Relaxed structures from a DFT study of H2O adsorbed on bare anatase TiO2(101)

They can include metastable forms and reference structures, such as a clean host or a free molecule. Learned potentials proposed many of the starting structures, and made any amorphous part.

A slab (H2O97Ti48), relaxed in r2SCAN+rVV10 with the first 36 atoms held:
147
Lattice="11.3252 0 0 0 10.2475 0 0 0 30" pbc="T T F"
O 3.773 1.525 5
O 7.548 1.525 5
O 11.323 1.525 5
O 1.885 6.649 5
O 5.661 6.649 5
O 9.436 6.649 5
O 1.886 3.627 5.66
O 5.661 3.627 5.66
O 9.436 3.627 5.66
O 3.773 8.751 5.66
O 7.548 8.751 5.66
O 11.323 8.751 5.66
Ti 3.774 3.12 5.878
Ti 7.549 3.12 5.878
Ti 11.324 3.12 5.878
Ti 1.886 8.243 5.878
Ti 5.661 8.243 5.878
Ti 9.436 8.243 5.878
Ti 3.773 0.345 6.408
Ti 7.548 0.345 6.408
Ti 11.323 0.345 6.408
O 3.773 5.083 6.402
O 7.548 5.083 6.402
O 11.323 5.083 6.402
Ti 1.885 5.469 6.408
Ti 5.66 5.469 6.408
Ti 9.435 5.469 6.408
O 1.886 10.207 6.402
O 5.661 10.207 6.402
O 9.436 10.207 6.402
O 3.773 2.171 7.378
O 7.549 2.171 7.378
O 11.324 2.171 7.378
O 1.886 7.295 7.378
O 5.661 7.295 7.378
O 9.436 7.295 7.378
O 3.774 10.168 8.448
O 7.548 10.166 8.448
O 11.323 10.168 8.448
O 1.886 5.034 8.462
O 5.66 5.037 8.453
O 9.437 5.037 8.453
Ti 0 1.674 9.317
Ti 3.772 1.674 9.317
Ti 7.548 1.673 9.319
Ti 1.886 6.777 9.321
Ti 5.662 6.791 9.322
Ti 9.435 6.791 9.322
O 1.886 2.073 9.373
O 5.66 2.073 9.37
O 9.437 2.073 9.371
O -0.001 7.188 9.37
O 3.772 7.188 9.37
O 7.548 7.191 9.37
O 1.886 8.689 9.928
O 5.66 8.688 9.935
O 9.436 8.688 9.935
O -0.001 3.564 9.956
O 3.773 3.564 9.956
O 7.548 3.565 9.951
Ti 1.886 3.947 10.024
Ti 5.661 3.953 9.997
Ti 9.436 3.953 9.997
Ti 0.002 9.069 9.981
Ti 3.769 9.069 9.981
Ti 7.548 9.074 9.985
O 0.004 0.611 10.841
O 3.767 0.611 10.841
O 7.548 0.611 10.839
O 5.662 5.733 10.845
O 9.435 5.733 10.846
O 1.886 5.729 10.854
O 0.006 8.654 11.942
O 3.766 8.653 11.942
O 1.886 3.518 11.999
O 5.658 3.53 11.97
O 9.439 3.53 11.97
O 7.548 8.658 11.951
Ti 0 0.203 12.791
Ti 3.772 0.204 12.79
Ti 7.549 0.198 12.803
O 5.661 0.591 12.849
O 9.436 0.591 12.848
Ti 1.886 5.286 12.827
Ti 5.663 5.312 12.82
Ti 9.434 5.312 12.82
O 1.886 0.577 12.883
O 0 5.694 12.861
O 3.771 5.694 12.861
O 7.548 5.696 12.864
O 7.549 2.074 13.445
O 1.886 7.195 13.433
O 5.662 7.195 13.419
O 9.435 7.195 13.42
O 0 2.065 13.466
O 3.772 2.064 13.467
Ti 5.662 2.474 13.497
Ti 9.435 2.474 13.497
Ti 0.002 7.588 13.459
Ti 3.769 7.588 13.458
Ti 7.548 7.599 13.474
Ti 1.886 2.458 13.576
O 3.801 9.345 14.321
O 11.295 9.346 14.321
O 7.548 9.355 14.336
O 1.886 4.233 14.384
O 5.657 4.236 14.363
O 9.439 4.236 14.363
O 5.673 1.995 15.441
O 9.427 1.994 15.441
O 3.786 7.105 15.416
O 7.548 7.109 15.426
O 11.313 7.106 15.415
O 1.884 1.987 15.517
Ti 0.009 8.97 16.318
Ti 3.764 8.971 16.316
O 1.885 9.37 16.266
Ti 1.886 3.795 16.426
Ti 5.654 3.828 16.411
Ti 9.443 3.828 16.411
O 0.002 4.219 16.421
O 3.77 4.22 16.421
O 7.548 4.218 16.413
Ti 7.549 8.943 16.381
O 5.665 9.338 16.361
O 9.433 9.338 16.36
Ti 5.67 1.041 16.935
Ti 9.428 1.041 16.936
Ti 0.01 6.192 16.931
Ti 3.763 6.193 16.932
Ti 7.549 6.171 16.932
Ti 1.887 1.022 17.1
O 3.793 0.527 17.153
O 7.549 0.53 17.169
O 11.304 0.528 17.158
O 1.886 5.681 17.159
O 5.654 5.68 17.164
O 9.443 5.679 17.162
O 5.657 2.643 17.813
O 9.438 2.644 17.813
O 0.06 7.819 17.781
O 3.708 7.822 17.781
O 7.55 7.777 17.799
O 1.888 2.665 17.873
H 2.639 9.429 18.973
H 1.113 9.482 19.017
O 1.896 10.054 18.991

A slab (H2O97Ti48), relaxed in r2SCAN+rVV10 with the first 36 atoms held:
147
Lattice="11.3252 0 0 0 10.2475 0 0 0 30" pbc="T T F"
O 3.773 1.525 5
O 7.548 1.525 5
O 11.323 1.525 5
O 1.885 6.649 5
O 5.661 6.649 5
O 9.436 6.649 5
O 1.886 3.627 5.66
O 5.661 3.627 5.66
O 9.436 3.627 5.66
O 3.773 8.751 5.66
O 7.548 8.751 5.66
O 11.323 8.751 5.66
Ti 3.774 3.12 5.878
Ti 7.549 3.12 5.878
Ti 11.324 3.12 5.878
Ti 1.886 8.243 5.878
Ti 5.661 8.243 5.878
Ti 9.436 8.243 5.878
Ti 3.773 0.345 6.408
Ti 7.548 0.345 6.408
Ti 11.323 0.345 6.408
O 3.773 5.083 6.402
O 7.548 5.083 6.402
O 11.323 5.083 6.402
Ti 1.885 5.469 6.408
Ti 5.66 5.469 6.408
Ti 9.435 5.469 6.408
O 1.886 10.207 6.402
O 5.661 10.207 6.402
O 9.436 10.207 6.402
O 3.773 2.171 7.378
O 7.549 2.171 7.378
O 11.324 2.171 7.378
O 1.886 7.295 7.378
O 5.661 7.295 7.378
O 9.436 7.295 7.378
O -0.001 10.168 8.448
O 3.773 10.166 8.448
O 7.547 10.168 8.448
O 1.885 5.037 8.453
O 5.662 5.037 8.453
O 9.436 5.034 8.463
Ti 3.773 1.673 9.319
Ti 7.55 1.675 9.317
Ti 11.322 1.674 9.317
Ti 1.886 6.791 9.322
Ti 5.66 6.791 9.322
Ti 9.436 6.777 9.321
O 1.885 2.073 9.371
O 5.662 2.073 9.37
O 9.436 2.073 9.373
O 3.773 7.191 9.37
O 7.549 7.188 9.371
O 11.323 7.188 9.37
O 1.885 8.688 9.935
O 5.661 8.688 9.935
O 9.436 8.688 9.928
O 3.773 3.565 9.951
O 7.549 3.564 9.957
O 11.323 3.564 9.957
Ti 9.436 3.947 10.024
Ti 1.886 3.953 9.997
Ti 5.661 3.953 9.997
Ti 3.773 9.074 9.985
Ti 7.553 9.069 9.981
Ti 11.319 9.069 9.981
O 3.774 0.611 10.839
O 7.554 0.612 10.841
O 11.318 0.611 10.841
O 1.887 5.733 10.846
O 5.66 5.733 10.846
O 9.436 5.729 10.854
O 7.556 8.654 11.943
O 11.316 8.654 11.942
O 1.883 3.53 11.97
O 5.664 3.53 11.97
O 9.436 3.518 12
O 3.773 8.658 11.951
Ti 3.773 0.198 12.803
Ti 7.55 0.204 12.79
Ti 11.322 0.204 12.79
O 1.886 0.591 12.849
O 5.661 0.591 12.849
Ti 1.888 5.312 12.82
Ti 5.659 5.312 12.82
Ti 9.436 5.286 12.827
O 9.436 0.577 12.882
O 3.773 5.696 12.864
O 7.55 5.693 12.862
O 11.322 5.693 12.861
O 3.773 2.074 13.446
O 1.887 7.196 13.42
O 5.66 7.196 13.42
O 9.436 7.195 13.432
O 7.55 2.064 13.468
O 11.322 2.065 13.466
Ti 1.887 2.474 13.498
Ti 5.66 2.474 13.498
Ti 3.773 7.599 13.474
Ti 7.553 7.588 13.459
Ti 11.32 7.588 13.459
Ti 9.436 2.458 13.576
O 0.026 9.346 14.321
O 7.521 9.346 14.322
O 3.774 9.355 14.337
O 1.883 4.236 14.363
O 5.664 4.236 14.363
O 9.436 4.232 14.385
O 1.895 1.995 15.442
O 5.65 1.995 15.442
O 0.009 7.107 15.415
O 3.774 7.109 15.426
O 7.537 7.106 15.416
O 9.438 1.987 15.517
Ti 7.558 8.971 16.316
Ti 11.314 8.971 16.316
O 9.436 9.369 16.267
Ti 1.879 3.828 16.411
Ti 5.668 3.829 16.412
Ti 9.436 3.794 16.428
O 3.774 4.218 16.413
O 7.552 4.22 16.421
O 11.32 4.22 16.422
Ti 3.773 8.943 16.381
O 1.89 9.338 16.36
O 5.657 9.338 16.361
Ti 1.895 1.041 16.936
Ti 5.652 1.041 16.936
Ti 3.773 6.172 16.932
Ti 7.56 6.193 16.933
Ti 11.312 6.192 16.932
Ti 9.436 1.02 17.101
O 0.018 0.527 17.156
O 3.773 0.53 17.17
O 7.529 0.527 17.154
O 1.879 5.68 17.162
O 5.668 5.68 17.163
O 9.436 5.68 17.161
O 1.884 2.644 17.813
O 5.664 2.644 17.813
O 3.772 7.777 17.799
O 7.612 7.821 17.782
O 11.261 7.821 17.782
O 9.435 2.664 17.874
H 10.195 9.443 18.983
H 8.669 9.452 18.99
O 9.436 10.047 18.991

A slab (H2O97Ti48), relaxed in r2SCAN+rVV10 with the first 36 atoms held:
147
Lattice="11.3252 0 0 0 10.2475 0 0 0 30" pbc="T T F"
O 3.773 1.525 5
O 7.548 1.525 5
O 11.323 1.525 5
O 1.885 6.649 5
O 5.661 6.649 5
O 9.436 6.649 5
O 1.886 3.627 5.66
O 5.661 3.627 5.66
O 9.436 3.627 5.66
O 3.773 8.751 5.66
O 7.548 8.751 5.66
O 11.323 8.751 5.66
Ti 3.774 3.12 5.878
Ti 7.549 3.12 5.878
Ti 11.324 3.12 5.878
Ti 1.886 8.243 5.878
Ti 5.661 8.243 5.878
Ti 9.436 8.243 5.878
Ti 3.773 0.345 6.408
Ti 7.548 0.345 6.408
Ti 11.323 0.345 6.408
O 3.773 5.083 6.402
O 7.548 5.083 6.402
O 11.323 5.083 6.402
Ti 1.885 5.469 6.408
Ti 5.66 5.469 6.408
Ti 9.435 5.469 6.408
O 1.886 10.207 6.402
O 5.661 10.207 6.402
O 9.436 10.207 6.402
O 3.773 2.171 7.378
O 7.549 2.171 7.378
O 11.324 2.171 7.378
O 1.886 7.295 7.378
O 5.661 7.295 7.378
O 9.436 7.295 7.378
O 3.774 10.168 8.448
O 7.548 10.166 8.448
O 11.322 10.168 8.448
O 1.885 5.034 8.462
O 5.659 5.037 8.453
O 9.437 5.037 8.453
Ti -0.001 1.674 9.317
Ti 3.772 1.674 9.317
Ti 7.548 1.673 9.319
Ti 1.886 6.777 9.321
Ti 5.661 6.791 9.322
Ti 9.435 6.791 9.322
O 1.886 2.073 9.373
O 5.66 2.073 9.37
O 9.437 2.073 9.371
O -0.001 7.188 9.371
O 3.772 7.188 9.371
O 7.548 7.191 9.37
O 1.886 8.688 9.928
O 5.66 8.688 9.935
O 9.436 8.688 9.935
O 3.773 3.564 9.957
O 7.548 3.565 9.952
O 11.324 3.564 9.957
Ti 1.886 3.947 10.024
Ti 5.66 3.953 9.997
Ti 9.436 3.953 9.997
Ti 0.002 9.069 9.981
Ti 3.769 9.069 9.981
Ti 7.548 9.074 9.985
O 0.004 0.611 10.842
O 3.767 0.611 10.841
O 7.548 0.611 10.839
O 5.662 5.733 10.846
O 9.435 5.733 10.846
O 1.886 5.729 10.854
O 0.005 8.653 11.943
O 3.766 8.653 11.943
O 1.885 3.518 11.999
O 5.658 3.53 11.97
O 9.439 3.53 11.97
O 7.548 8.658 11.951
Ti -0.001 0.204 12.791
Ti 3.772 0.203 12.79
Ti 7.548 0.198 12.803
O 5.661 0.591 12.849
O 9.436 0.591 12.849
Ti 1.886 5.287 12.827
Ti 5.663 5.312 12.82
Ti 9.434 5.312 12.82
O 1.885 0.577 12.882
O 0 5.693 12.862
O 3.771 5.693 12.861
O 7.548 5.696 12.864
O 7.548 2.074 13.446
O 1.886 7.194 13.433
O 5.662 7.195 13.42
O 9.435 7.195 13.42
O 0 2.064 13.468
O 3.772 2.064 13.466
Ti 5.661 2.474 13.497
Ti 9.435 2.474 13.497
Ti 0.002 7.588 13.459
Ti 3.769 7.587 13.459
Ti 7.548 7.599 13.475
Ti 1.886 2.458 13.575
O 3.801 9.346 14.321
O 11.296 9.345 14.322
O 7.548 9.355 14.337
O 1.886 4.232 14.385
O 5.657 4.236 14.363
O 9.439 4.236 14.363
O 5.67 1.994 15.442
O 9.424 1.995 15.441
O 3.784 7.106 15.415
O 7.549 7.109 15.426
O 11.312 7.106 15.416
O 1.886 1.987 15.517
Ti 0.007 8.97 16.317
Ti 3.762 8.971 16.316
O 1.886 9.368 16.267
Ti 1.885 3.794 16.427
Ti 5.654 3.828 16.411
Ti 9.443 3.828 16.411
O 0.002 4.22 16.421
O 3.769 4.219 16.422
O 7.548 4.217 16.413
Ti 7.547 8.942 16.381
O 5.664 9.338 16.36
O 9.432 9.337 16.361
Ti 5.669 1.041 16.936
Ti 9.426 1.041 16.936
Ti 0.009 6.192 16.933
Ti 3.761 6.193 16.933
Ti 7.548 6.171 16.932
Ti 1.885 1.02 17.1
O 3.793 0.527 17.155
O 7.548 0.53 17.17
O 11.303 0.527 17.154
O 1.885 5.68 17.161
O 5.653 5.68 17.162
O 9.442 5.679 17.163
O 5.658 2.644 17.813
O 9.439 2.643 17.813
O 0.059 7.821 17.782
O 3.709 7.821 17.782
O 7.546 7.777 17.799
O 1.884 2.664 17.874
H 2.644 9.444 18.981
H 1.119 9.452 18.992
O 1.884 10.048 18.991

A slab (H2O97Ti48), relaxed in r2SCAN+rVV10 with the first 36 atoms held:
147
Lattice="11.3252 0 0 0 10.2475 0 0 0 30" pbc="T T F"
O 3.773 1.525 5
O 7.548 1.525 5
O 11.323 1.525 5
O 1.885 6.649 5
O 5.661 6.649 5
O 9.436 6.649 5
O 1.886 3.627 5.66
O 5.661 3.627 5.66
O 9.436 3.627 5.66
O 3.773 8.751 5.66
O 7.548 8.751 5.66
O 11.323 8.751 5.66
Ti 3.774 3.12 5.878
Ti 7.549 3.12 5.878
Ti 11.324 3.12 5.878
Ti 1.886 8.243 5.878
Ti 5.661 8.243 5.878
Ti 9.436 8.243 5.878
Ti 3.773 0.345 6.408
Ti 7.548 0.345 6.408
Ti 11.323 0.345 6.408
O 3.773 5.083 6.402
O 7.548 5.083 6.402
O 11.323 5.083 6.402
Ti 1.885 5.469 6.408
Ti 5.66 5.469 6.408
Ti 9.435 5.469 6.408
O 1.886 10.207 6.402
O 5.661 10.207 6.402
O 9.436 10.207 6.402
O 3.773 2.171 7.378
O 7.549 2.171 7.378
O 11.324 2.171 7.378
O 1.886 7.295 7.378
O 5.661 7.295 7.378
O 9.436 7.295 7.378
O 3.773 10.168 8.448
O 7.549 10.168 8.448
O 11.323 10.166 8.448
O 1.887 5.038 8.453
O 5.661 5.034 8.462
O 9.434 5.038 8.453
Ti 3.774 1.675 9.317
Ti 7.547 1.674 9.317
Ti 11.323 1.673 9.319
Ti 1.885 6.791 9.322
Ti 5.661 6.777 9.322
Ti 9.437 6.791 9.322
O 1.887 2.073 9.371
O 5.661 2.073 9.373
O 9.435 2.073 9.371
O 3.774 7.189 9.371
O 7.548 7.188 9.371
O 11.324 7.192 9.37
O 1.886 8.688 9.935
O 5.661 8.688 9.928
O 9.435 8.688 9.935
O 3.774 3.564 9.957
O 7.548 3.564 9.957
O 11.323 3.565 9.952
Ti 5.661 3.947 10.024
Ti 1.886 3.953 9.997
Ti 9.436 3.953 9.997
Ti 3.777 9.069 9.981
Ti 7.544 9.069 9.981
Ti 11.323 9.074 9.985
O 3.779 0.612 10.841
O 7.542 0.612 10.841
O 11.324 0.611 10.839
O 1.885 5.733 10.846
O 9.437 5.733 10.846
O 5.661 5.729 10.854
O 3.781 8.654 11.943
O 7.541 8.654 11.943
O 1.889 3.53 11.971
O 5.661 3.519 12
O 9.433 3.53 11.971
O 11.324 8.658 11.952
Ti 3.775 0.204 12.791
Ti 7.547 0.204 12.791
Ti 11.323 0.198 12.803
O 1.886 0.591 12.849
O 9.436 0.591 12.849
Ti 1.884 5.312 12.82
Ti 5.661 5.287 12.827
Ti 9.438 5.312 12.82
O 5.661 0.577 12.883
O 3.775 5.694 12.862
O 7.547 5.694 12.861
O 11.324 5.696 12.864
O 11.323 2.074 13.446
O 1.885 7.196 13.42
O 5.661 7.195 13.433
O 9.437 7.196 13.42
O 3.775 2.065 13.467
O 7.547 2.065 13.467
Ti 1.885 2.474 13.498
Ti 9.436 2.474 13.498
Ti 3.777 7.588 13.459
Ti 7.544 7.588 13.459
Ti 11.324 7.599 13.475
Ti 5.661 2.458 13.576
O 3.746 9.346 14.322
O 7.576 9.346 14.322
O 11.324 9.355 14.337
O 1.889 4.236 14.364
O 5.661 4.233 14.385
O 9.433 4.236 14.364
O 1.875 1.995 15.442
O 9.446 1.995 15.442
O 3.763 7.106 15.416
O 7.559 7.106 15.416
O 11.324 7.109 15.426
O 5.661 1.987 15.517
Ti 3.783 8.971 16.317
Ti 7.539 8.971 16.316
O 5.661 9.369 16.268
Ti 1.893 3.828 16.412
Ti 5.661 3.794 16.428
Ti 9.429 3.829 16.411
O 3.777 4.22 16.421
O 7.545 4.22 16.422
O 11.324 4.218 16.413
Ti 11.323 8.943 16.381
O 1.882 9.338 16.361
O 9.44 9.338 16.361
Ti 1.877 1.041 16.936
Ti 9.445 1.041 16.936
Ti 3.785 6.193 16.933
Ti 7.537 6.192 16.933
Ti 11.324 6.172 16.932
Ti 5.661 1.02 17.1
O 3.754 0.527 17.155
O 7.568 0.527 17.156
O 11.324 0.53 17.17
O 1.893 5.68 17.163
O 5.661 5.68 17.161
O 9.429 5.68 17.163
O 1.889 2.643 17.813
O 9.434 2.644 17.813
O 3.836 7.821 17.782
O 7.485 7.821 17.782
O 11.323 7.777 17.799
O 5.66 2.665 17.874
H 6.422 9.446 18.987
H 4.896 9.452 18.991
O 5.661 10.049 18.992
